Relaxed structures from a DFT study of Si at the coincidence interface of Cu(111) with Si-terminated 3C-SiC(111)

They can include metastable forms and reference structures, such as a clean host or a free molecule. Learned potentials proposed many of the starting structures, and made any amorphous part.

A slab (C36Cu90Si37, net moment 6.5 μB), relaxed in r2SCAN with the first 31 atoms held:
163
Lattice="8.8487 2.1895 0 -6.3205 6.5684 0 0 0 35.41" pbc="T T F"
Si -2.102 2.193 14.074
Si 0.854 2.906 14.081
Si 3.801 3.646 14.077
Si -4.214 4.379 14.081
Si -1.255 5.105 14.096
Si 1.691 5.828 14.074
Si -6.311 6.565 14.053
Si -3.354 7.295 14.074
Si -0.404 8.031 14.081
C 4.23 1.941 14.643
C 2.111 4.127 14.643
C 5.064 4.869 14.643
C 1.278 1.195 14.693
C 7.186 2.686 14.693
C -0.829 3.401 14.708
C -2.944 5.589 14.708
C 0.008 6.327 14.708
C 2.941 7.057 14.693
Cu -1.25 2.238 16.516
Cu -0.014 4.308 16.505
Cu -2.566 4.429 16.505
Cu -3.741 6.535 16.516
Cu 1.226 6.544 16.516
Cu -6.311 6.565 16.517
Cu -1.185 6.579 16.505
Cu 1.317 2.078 16.568
Cu 3.895 2.175 16.596
Cu 6.401 2.278 16.568
Cu 2.481 4.3 16.596
Cu 5.029 4.463 16.596
Cu 3.686 6.581 16.568
Si -2.099 2.188 6.505
Si 0.852 2.918 6.505
Si 3.802 3.646 6.503
Si -4.202 4.375 6.505
Si -1.255 5.106 6.501
Si 1.694 5.834 6.505
Si -6.311 6.565 6.502
Si -3.359 7.295 6.505
Si -0.413 8.023 6.505
C 1.274 1.214 7.109
C 4.223 1.943 7.118
C 7.172 2.673 7.109
C -0.834 3.403 7.114
C 2.116 4.132 7.118
C 5.066 4.863 7.118
C -2.939 5.593 7.114
C 0.009 6.321 7.114
C 2.959 7.051 7.109
Si 1.274 1.214 9.018
Si 4.224 1.943 9.024
Si 7.172 2.673 9.018
Si -0.835 3.403 9.023
Si 2.116 4.132 9.024
Si 5.065 4.863 9.024
Si -2.939 5.593 9.023
Si 0.009 6.321 9.023
Si 2.959 7.051 9.018
C -0.412 1.699 9.636
C 2.537 2.428 9.643
C 5.489 3.16 9.643
C -2.519 3.891 9.647
C 0.429 4.618 9.647
C 3.379 5.351 9.643
C -4.626 6.079 9.636
C -1.674 6.808 9.647
C 1.274 7.539 9.636
Si -0.412 1.701 11.539
Si 2.538 2.428 11.547
Si 5.488 3.161 11.547
Si 3.378 5.349 11.547
Si -4.625 6.078 11.538
Si 1.272 7.538 11.539
Si -2.521 3.892 11.553
Si 0.429 4.616 11.553
Si -1.673 6.809 11.553
C -2.092 2.188 12.164
C 0.85 2.909 12.167
C 3.801 3.646 12.157
C -4.209 4.381 12.166
C -1.255 5.105 12.182
C 1.69 5.839 12.164
C -6.311 6.565 12.155
C -3.363 7.289 12.164
C -0.405 8.026 12.167
Cu -0.01 1.451 18.613
Cu 2.555 1.458 18.621
Cu 5.097 1.455 18.613
Cu -1.279 3.649 18.588
Cu 1.256 3.617 18.613
Cu 3.801 3.644 18.627
Cu 6.317 3.661 18.621
Cu 0.017 5.812 18.587
Cu 2.53 5.816 18.621
Cu -5.043 5.853 18.612
Cu -2.505 5.853 18.587
Cu 5.05 5.862 18.614
Cu 1.285 8.011 18.611
Cu 1.272 0.726 20.677
Cu -2.526 2.919 20.677
Cu -0.003 2.909 20.673
Cu 2.535 2.911 20.688
Cu 5.065 2.91 20.689
Cu 7.589 2.909 20.678
Cu -3.782 5.112 20.673
Cu -1.257 5.102 20.664
Cu 1.268 5.091 20.675
Cu 3.8 5.101 20.689
Cu -2.511 7.293 20.675
Cu 0.015 7.283 20.672
Cu 2.538 7.288 20.677
Cu -1.266 2.179 22.734
Cu 1.267 2.177 22.739
Cu 3.798 2.178 22.748
Cu 6.324 2.176 22.738
Cu -2.526 4.37 22.74
Cu 0 4.362 22.741
Cu 2.531 4.365 22.747
Cu 5.059 4.368 22.746
Cu 1.269 6.549 22.735
Cu -3.783 6.559 22.735
Cu -1.256 6.555 22.742
Cu 3.798 6.555 22.737
Cu 2.532 8.744 22.733
Cu -0.001 1.449 24.787
Cu 2.529 1.445 24.809
Cu 5.058 1.447 24.814
Cu -1.267 3.634 24.809
Cu 1.266 3.633 24.813
Cu 3.793 3.635 24.821
Cu 6.321 3.635 24.809
Cu -5.05 5.824 24.788
Cu -2.524 5.829 24.809
Cu 0.004 5.82 24.811
Cu 2.528 5.825 24.81
Cu 5.055 5.824 24.812
Cu 1.261 8.009 24.789
Cu 1.248 0.706 26.847
Cu 7.592 2.893 26.848
Cu 2.528 7.295 26.848
Cu -2.526 2.892 26.876
Cu -0.003 2.91 26.86
Cu 2.522 2.892 26.876
Cu 5.063 2.901 26.876
Cu -3.786 5.087 26.86
Cu -1.266 5.09 26.868
Cu 1.268 5.098 26.875
Cu 3.786 5.098 26.876
Cu -2.541 7.279 26.876
Cu -0.01 7.274 26.861
Cu -1.247 2.143 28.923
Cu 1.247 2.143 28.923
Cu 3.8 2.168 28.907
Cu 6.345 2.17 28.924
Cu -2.526 4.347 28.905
Cu 2.519 4.349 28.906
Cu 0.003 4.37 28.904
Cu 5.047 4.369 28.908
Cu -3.829 6.543 28.923
Cu -1.28 6.548 28.905
Cu 1.272 6.578 28.922
Cu 3.772 6.572 28.924
Si 2.522 8.737 28.927

A slab (C36Cu90Si37, net moment 4 μB), relaxed in r2SCAN with the first 31 atoms held:
163
Lattice="8.8487 2.1895 0 -6.3205 6.5684 0 0 0 35.41" pbc="T T F"
Si -2.102 2.193 14.074
Si 0.854 2.906 14.081
Si 3.801 3.646 14.077
Si -4.214 4.379 14.081
Si -1.255 5.105 14.096
Si 1.691 5.828 14.074
Si -6.311 6.565 14.053
Si -3.354 7.295 14.074
Si -0.404 8.031 14.081
C 4.23 1.941 14.643
C 2.111 4.127 14.643
C 5.064 4.869 14.643
C 1.278 1.195 14.693
C 7.186 2.686 14.693
C -0.829 3.401 14.708
C -2.944 5.589 14.708
C 0.008 6.327 14.708
C 2.941 7.057 14.693
Cu -1.25 2.238 16.516
Cu -0.014 4.308 16.505
Cu -2.566 4.429 16.505
Cu -3.741 6.535 16.516
Cu 1.226 6.544 16.516
Cu -6.311 6.565 16.517
Cu -1.185 6.579 16.505
Cu 1.317 2.078 16.568
Cu 3.895 2.175 16.596
Cu 6.401 2.278 16.568
Cu 2.481 4.3 16.596
Cu 5.029 4.463 16.596
Cu 3.686 6.581 16.568
Si 1.276 1.217 4.966
Si -2.107 2.191 6.465
Si 3.807 3.651 6.469
Si -4.2 4.368 6.465
Si -1.249 5.112 6.464
Si 1.684 5.838 6.464
Si -6.306 6.571 6.55
Si -0.41 8.015 6.464
Si 0.853 2.912 6.554
Si -3.367 7.297 6.554
C 4.223 1.946 7.087
C 7.171 2.676 7.08
C -0.837 3.402 7.086
C 2.118 4.133 7.087
C 5.065 4.863 7.102
C -2.942 5.59 7.086
C 0.009 6.321 7.104
C 2.962 7.051 7.081
C 1.273 1.214 7.221
Si 4.225 1.943 9.016
Si 7.17 2.672 9.01
Si -0.835 3.405 9.015
Si 2.115 4.134 9.016
Si 5.065 4.863 9.009
Si -2.938 5.592 9.015
Si 0.009 6.321 9.014
Si 2.958 7.05 9.01
Si 1.273 1.213 9.098
C -0.421 1.702 9.638
C 2.543 2.434 9.642
C 5.489 3.16 9.622
C -2.519 3.891 9.627
C 0.429 4.618 9.632
C 3.379 5.351 9.622
C -4.625 6.07 9.638
C -1.676 6.808 9.632
C 1.274 7.539 9.621
Si -0.417 1.702 11.549
Si 5.488 3.16 11.543
Si -2.52 3.892 11.548
Si 0.429 4.617 11.55
Si 3.377 5.349 11.543
Si -4.624 6.072 11.549
Si -1.673 6.809 11.55
Si 1.272 7.538 11.536
Si 2.542 2.432 11.557
C 3.804 3.649 12.147
C -6.312 6.565 12.146
C -2.096 2.189 12.154
C 0.85 2.91 12.157
C -4.208 4.377 12.157
C -1.255 5.105 12.169
C 1.69 5.839 12.152
C -3.362 7.289 12.155
C -0.406 8.027 12.154
Cu -0.009 1.45 18.612
Cu 2.556 1.458 18.62
Cu 5.099 1.453 18.613
Cu -1.279 3.649 18.586
Cu 1.255 3.616 18.611
Cu 3.802 3.644 18.627
Cu 6.319 3.659 18.621
Cu 0.02 5.811 18.586
Cu 2.531 5.816 18.62
Cu -5.042 5.853 18.612
Cu -2.503 5.853 18.586
Cu 5.051 5.863 18.613
Cu 1.288 8.01 18.612
Cu 1.269 0.723 20.681
Cu -2.525 2.914 20.675
Cu -0.004 2.906 20.672
Cu 2.532 2.909 20.687
Cu 5.067 2.906 20.689
Cu 7.591 2.905 20.682
Cu -3.782 5.111 20.673
Cu -1.257 5.1 20.66
Cu 1.27 5.093 20.674
Cu 3.802 5.102 20.689
Cu -2.515 7.291 20.674
Cu 0.017 7.28 20.672
Cu 2.541 7.288 20.681
Cu -1.263 2.174 22.739
Cu 1.261 2.177 22.742
Cu 3.795 2.176 22.741
Cu 6.329 2.171 22.742
Cu -2.523 4.368 22.733
Cu 0.001 4.366 22.731
Cu 2.531 4.368 22.74
Cu 5.063 4.365 22.741
Cu -3.789 6.558 22.739
Cu -1.258 6.555 22.732
Cu 1.271 6.555 22.738
Cu 3.8 6.56 22.742
Cu 2.533 8.744 22.752
Cu -0.001 1.443 24.814
Cu 2.521 1.444 24.801
Cu 5.055 1.443 24.802
Cu -1.262 3.634 24.796
Cu 1.263 3.638 24.801
Cu 3.793 3.635 24.801
Cu 6.327 3.628 24.802
Cu -5.056 5.826 24.815
Cu -2.529 5.824 24.796
Cu 0.001 5.827 24.798
Cu 2.531 5.832 24.804
Cu 5.06 5.824 24.801
Cu 1.268 8.013 24.816
Cu -2.53 2.894 26.847
Cu -1.266 5.087 26.846
Cu 1.265 5.09 26.848
Cu -2.535 7.278 26.846
Cu 1.24 0.699 26.895
Cu -0.002 2.891 26.858
Cu 2.527 2.895 26.851
Cu 5.056 2.901 26.852
Cu 7.6 2.885 26.897
Cu -3.801 5.09 26.858
Cu 3.787 5.088 26.852
Cu 0.003 7.281 26.86
Cu 2.528 7.3 26.898
Cu -1.278 2.19 28.869
Cu 1.272 2.191 28.871
Cu 3.781 2.167 28.899
Cu 6.293 2.166 28.872
Cu 5.059 4.349 28.9
Cu -2.533 4.362 28.898
Cu -0.005 4.352 28.898
Cu 2.53 4.365 28.9
Cu -3.771 6.545 28.867
Cu -1.26 6.546 28.898
Cu 1.248 6.526 28.87
Cu 3.804 6.525 28.872
